Relaxed surfaces of TiTa2O6 (P42/mnm)

Miller indices refer to the conventional cell with roughly a = 4.8 Å, c = 9.0 Å. A slab's termination, or an adsorbate's site, needn't be the most stable one. Unless it was free, the lattice is the bulk crystal's, which may come from another functional.

A (110) slab (72 O, 24 Ta and 12 Ti atoms), relaxed in r2SCAN:
108
Lattice="11.3148 0 0 -3.1956 10.8663 0 0 0 24.4671" pbc="T T F"
O 8.934 1.805 7.582
O 6.495 3.631 7.582
O 4.077 5.431 7.6
O 1.678 7.238 7.582
O -0.76 9.064 7.582
O -3.178 10.864 7.6
O 2.528 0.7 8.624
O 6.471 1.061 8.626
Ti 7.714 2.723 8.649
O 4.129 2.825 8.624
O 8.954 4.388 8.581
O 6.588 6.133 8.624
O -0.785 6.494 8.626
Ti 0.459 8.156 8.649
O 8.188 8.258 8.624
O 1.699 9.821 8.581
Ta 10.1 0.929 8.73
O -0.003 2.618 8.661
Ta 5.324 4.506 8.732
O 1.564 4.729 8.667
Ta 2.845 6.362 8.73
O 4.056 8.052 8.661
Ta -1.931 9.94 8.732
O 5.623 10.162 8.667
Ti 2.077 2.705 8.836
Ti 6.137 8.138 8.836
Ta 4.498 0.882 9.046
Ta 8.558 6.316 9.046
Ta -0.409 4.557 9.054
Ta 3.651 9.991 9.054
O 0.023 0.003 10.19
O 8.964 1.783 10.203
O 6.446 3.67 10.207
O 4.083 5.436 10.19
O 1.709 7.216 10.203
O -0.81 9.103 10.207
O 2.033 2.722 10.672
O 6.092 8.155 10.672
O 4.394 0.946 10.881
O -0.325 4.477 10.894
O 8.453 6.379 10.881
O 3.735 9.91 10.894
Ti 0.009 0 12.234
Ti 5.667 0 12.234
O 2.128 0.175 12.24
O 6.902 1.655 12.229
Ta 8.954 1.776 12.228
Ta 3.077 1.939 12.232
O -0.42 2.084 12.244
O 4.498 3.35 12.223
Ta 1.002 3.495 12.235
Ta 6.44 3.658 12.239
O 8.491 3.779 12.238
O 1.951 5.259 12.227
Ti -1.588 5.434 12.234
Ti 4.069 5.434 12.234
O 6.188 5.609 12.24
O -0.353 7.088 12.229
Ta 1.698 7.21 12.228
Ta 7.136 7.373 12.232
O 3.64 7.517 12.244
O 8.558 8.783 12.223
Ta 5.061 8.928 12.235
Ta -0.816 9.091 12.239
O 1.236 9.212 12.238
O 6.01 10.692 12.227
O 4.403 0.958 13.573
O -0.315 4.488 13.586
O 8.463 6.391 13.573
O 3.745 9.921 13.586
O 2.046 2.712 13.796
O 6.105 8.145 13.796
O 8.948 1.764 14.26
O 6.429 3.651 14.264
O 4.055 5.431 14.277
O 1.692 7.198 14.26
O -0.826 9.084 14.264
O 8.115 10.864 14.277
Ta 4.487 0.877 15.413
Ta -0.42 4.552 15.421
Ta 8.547 6.31 15.413
Ta 3.64 9.985 15.421
Ti 2.001 2.729 15.631
Ti 6.061 8.163 15.631
Ta 10.069 0.928 15.735
Ta 5.293 4.505 15.737
Ta 2.814 6.361 15.735
Ta -1.962 9.939 15.737
O 2.515 0.705 15.8
O -0.05 2.609 15.843
Ti 7.679 2.711 15.818
O 4.082 2.816 15.806
O 8.923 4.373 15.841
O 1.55 4.734 15.843
O 6.574 6.138 15.8
O 4.009 8.042 15.843
Ti 0.424 8.145 15.818
O 8.141 8.249 15.806
O 1.667 9.806 15.841
O 5.61 10.167 15.843
O 6.439 1.046 15.886
O -0.816 6.479 15.886
O 0.001 0.003 16.867
O 8.898 1.803 16.885
O 6.46 3.629 16.885
O 4.061 5.436 16.867
O 1.643 7.236 16.885
O -0.796 9.062 16.885

A (110) slab with H added as an adsorbate (1 H, 72 O, 24 Ta and 12 Ti atoms, net moment 0.4 μB), relaxed in r2SCAN with the first 66 atoms held:
109
Lattice="11.3148 0 0 -3.1956 10.8663 0 0 0 24.4671" pbc="T T F"
O 8.934 1.805 6.332
O 6.495 3.631 6.332
O 1.678 7.238 6.332
O -0.76 9.064 6.332
O 4.077 5.431 6.35
O -3.178 10.864 6.35
O 8.954 4.388 7.331
O 1.699 9.821 7.331
O 2.528 0.7 7.374
O 6.471 1.061 7.376
O -0.003 2.618 7.411
Ti 7.714 2.723 7.399
O 4.129 2.825 7.374
O 1.564 4.729 7.417
O 6.588 6.133 7.374
O -0.785 6.494 7.376
O 4.056 8.052 7.411
Ti 0.459 8.156 7.399
O 8.188 8.258 7.374
O 5.623 10.162 7.417
Ta 10.1 0.929 7.48
Ta 5.324 4.506 7.482
Ta 2.845 6.362 7.48
Ta -1.931 9.94 7.482
Ti 2.077 2.705 7.586
Ti 6.137 8.138 7.586
Ta 4.498 0.882 7.796
Ta -0.409 4.557 7.804
Ta 8.558 6.316 7.796
Ta 3.651 9.991 7.804
O 0.023 0.003 8.94
O 4.083 5.436 8.94
O 8.964 1.783 8.953
O 6.446 3.67 8.957
O 1.709 7.216 8.953
O -0.81 9.103 8.957
O 2.033 2.722 9.422
O 6.092 8.155 9.422
O 4.394 0.946 9.631
O -0.325 4.477 9.644
O 8.453 6.379 9.631
O 3.735 9.91 9.644
Ti 0.009 0 10.984
Ti 5.667 0 10.984
O 2.128 0.175 10.99
O 6.902 1.655 10.979
Ta 8.954 1.776 10.978
Ta 3.077 1.939 10.982
O -0.42 2.084 10.994
O 4.498 3.35 10.973
Ta 1.002 3.495 10.985
Ta 6.44 3.658 10.989
O 8.491 3.779 10.988
O 1.951 5.259 10.977
Ti -1.588 5.434 10.984
Ti 4.069 5.434 10.984
O 6.188 5.609 10.99
O -0.353 7.088 10.979
Ta 1.698 7.21 10.978
Ta 7.136 7.373 10.982
O 3.64 7.517 10.994
O 8.558 8.783 10.973
Ta 5.061 8.928 10.985
Ta -0.816 9.091 10.989
O 1.236 9.212 10.988
O 6.01 10.692 10.977
O 4.444 0.921 12.328
O -0.313 4.489 12.332
O 8.458 6.397 12.323
O 3.739 9.919 12.316
O 2.026 2.72 12.54
O 6.107 8.143 12.549
O 8.957 1.777 12.996
O 6.441 3.687 12.997
O 4.066 5.458 13.014
O 1.684 7.191 12.995
O -0.857 9.071 12.995
O 8.091 10.854 13.018
Ta -0.443 4.571 14.163
Ta 8.571 6.297 14.16
Ta 3.664 9.967 14.154
Ta 4.331 0.989 14.338
O 6.44 1.007 14.368
Ti 1.989 2.744 14.379
Ti 6.061 8.163 14.383
O 1.717 9.83 14.373
O 2.421 0.708 14.482
Ta 10.075 0.961 14.486
Ti 7.634 2.682 14.515
O 4.059 2.904 14.486
Ta 5.319 4.572 14.468
Ta 2.787 6.35 14.488
Ti 0.446 8.201 14.508
Ta -2.018 9.896 14.473
O -0.063 2.625 14.593
O 8.907 4.363 14.583
O 1.536 4.743 14.586
O 6.588 6.152 14.571
O -0.804 6.501 14.628
O 4.006 8.051 14.57
O 8.134 8.235 14.577
O 5.598 10.172 14.575
O 8.85 1.786 15.608
O 6.434 3.592 15.593
O 4.062 5.458 15.608
O 1.65 7.288 15.607
O -0.765 9.102 15.591
O 8.097 10.862 15.61
H 4.561 0.835 16.127

A (110) slab (72 O, 24 Ta and 12 Ti atoms, net moment 0.1 μB), relaxed in r2SCAN with the first 66 atoms held:
108
Lattice="11.3148 0 0 -3.1956 10.8663 0 0 0 24.4671" pbc="T T F"
O 8.934 1.805 6.332
O 6.495 3.631 6.332
O 1.678 7.238 6.332
O -0.76 9.064 6.332
O 4.077 5.431 6.35
O -3.178 10.864 6.35
O 8.954 4.388 7.331
O 1.699 9.821 7.331
O 2.528 0.7 7.374
O 6.471 1.061 7.376
O -0.003 2.618 7.411
Ti 7.714 2.723 7.399
O 4.129 2.825 7.374
O 1.564 4.729 7.417
O 6.588 6.133 7.374
O -0.785 6.494 7.376
O 4.056 8.052 7.411
Ti 0.459 8.156 7.399
O 8.188 8.258 7.374
O 5.623 10.162 7.417
Ta 10.1 0.929 7.48
Ta 5.324 4.506 7.482
Ta 2.845 6.362 7.48
Ta -1.931 9.94 7.482
Ti 2.077 2.705 7.586
Ti 6.137 8.138 7.586
Ta 4.498 0.882 7.796
Ta -0.409 4.557 7.804
Ta 8.558 6.316 7.796
Ta 3.651 9.991 7.804
O 0.023 0.003 8.94
O 4.083 5.436 8.94
O 8.964 1.783 8.953
O 6.446 3.67 8.957
O 1.709 7.216 8.953
O -0.81 9.103 8.957
O 2.033 2.722 9.422
O 6.092 8.155 9.422
O 4.394 0.946 9.631
O -0.325 4.477 9.644
O 8.453 6.379 9.631
O 3.735 9.91 9.644
Ti 0.009 0 10.984
Ti 5.667 0 10.984
O 2.128 0.175 10.99
O 6.902 1.655 10.979
Ta 8.954 1.776 10.978
Ta 3.077 1.939 10.982
O -0.42 2.084 10.994
O 4.498 3.35 10.973
Ta 1.002 3.495 10.985
Ta 6.44 3.658 10.989
O 8.491 3.779 10.988
O 1.951 5.259 10.977
Ti -1.588 5.434 10.984
Ti 4.069 5.434 10.984
O 6.188 5.609 10.99
O -0.353 7.088 10.979
Ta 1.698 7.21 10.978
Ta 7.136 7.373 10.982
O 3.64 7.517 10.994
O 8.558 8.783 10.973
Ta 5.061 8.928 10.985
Ta -0.816 9.091 10.989
O 1.236 9.212 10.988
O 6.01 10.692 10.977
O -0.315 4.488 12.311
O 8.459 6.393 12.307
O 4.404 0.95 12.358
O 3.735 9.924 12.362
O 2.037 2.72 12.548
O 6.109 8.147 12.548
O 8.955 1.756 13.008
O 6.424 3.652 13.011
O 4.066 5.426 13.03
O 1.704 7.201 13.009
O -0.828 9.098 13.01
O -3.189 10.86 13.036
Ta -0.5 4.614 14.143
Ta 8.633 6.247 14.14
Ta 4.397 0.944 14.193
Ta 3.735 9.916 14.197
Ti 2.046 2.704 14.379
Ti 6.083 8.154 14.379
O 6.4 0.984 14.539
Ta 10.142 1.009 14.484
Ta 5.361 4.588 14.486
Ta 2.76 6.276 14.485
Ta -2.02 9.854 14.489
O 1.729 9.876 14.535
O 2.501 0.696 14.586
O -0.02 2.62 14.581
Ti 7.652 2.665 14.558
O 4.097 2.833 14.592
O 8.88 4.306 14.602
O 1.549 4.708 14.581
O 6.585 6.146 14.571
O -0.752 6.552 14.617
O 4.033 8.023 14.584
Ti 0.472 8.2 14.556
O 8.148 8.239 14.585
O 5.633 10.161 14.59
O 8.883 1.763 15.626
O 6.445 3.592 15.627
O 4.065 5.433 15.615
O 1.684 7.27 15.626
O -0.753 9.099 15.626
O -3.191 10.865 15.618
